Relaxed surfaces of PtNb2Te6 (P-31m)

Miller indices refer to the conventional cell with roughly a = 6.5 Å, c = 6.2 Å. A slab's termination, or an adsorbate's site, needn't be the most stable one. Unless it was free, the lattice is the bulk crystal's, which may come from another functional.

A (10-12) slab (8 Nb, 4 Pt and 24 Te atoms), relaxed in r2SCAN+rVV10 with the first 16 atoms held:
36
Lattice="6.5562 0 0 0 13.234 0 0 0 28.435" pbc="T T F"
Pt 3.278 8.362 11.774
Te 1.063 4.19 12.276
Te 2.215 10.82 12.298
Nb 0 6.738 12.746
Te 4.431 2.611 13.221
Te 5.403 9.241 13.243
Nb 3.278 5.114 13.718
Te 1.063 1.032 14.167
Te 2.215 7.662 14.188
Pt 0 3.49 14.69
Te 5.494 5.948 15.213
Te 4.341 12.552 15.192
Nb 3.278 1.866 15.662
Te 1.153 10.973 16.137
Te 2.125 4.369 16.159
Nb 0 0.242 16.634
Te 4.648 12.219 7.432
Te 1.247 10.819 8.237
Pt 6.311 12.704 9.343
Te 4.339 9.204 9.482
Nb 3.494 11.92 9.843
Te 1.878 0.849 10.046
Te 1.103 7.666 10.329
Nb 0.081 10.34 10.701
Te 4.323 5.947 11.221
Te 5.297 12.597 11.762
Te 4.815 9.065 16.615
Te 5.397 2.877 17.083
Pt 2.813 12.502 17.493
Te 1.937 1.632 18.15
Nb 6.486 9.927 18.606
Te 1.614 7.76 18.716
Nb 3.338 9.834 18.703
Te 5.114 12.544 18.846
Te 1.748 11.747 19.894
Te 4.972 9.115 20.729

A (0001) slab (4 Nb, 2 Pt and 12 Te atoms), relaxed in r2SCAN+rVV10 with the first 6 atoms held:
18
Lattice="6.5562 0 0 -3.2781 5.6779 0 0 0 24.999" pbc="T T F"
Te 2.125 0 10.813
Te -1.063 1.841 10.813
Te 2.215 3.837 10.813
Te 4.431 0 14.186
Te 1.063 1.841 14.186
Te -2.215 3.837 14.186
Te 4.455 0 7.385
Te 1.051 1.82 7.385
Te -2.227 3.858 7.385
Pt 0 0 9.109
Nb 3.278 1.893 9.107
Nb 0 3.785 9.107
Pt 0 0 15.89
Nb 3.278 1.893 15.892
Nb 0 3.785 15.892
Te 2.102 0 17.614
Te -1.051 1.82 17.614
Te 2.227 3.858 17.614
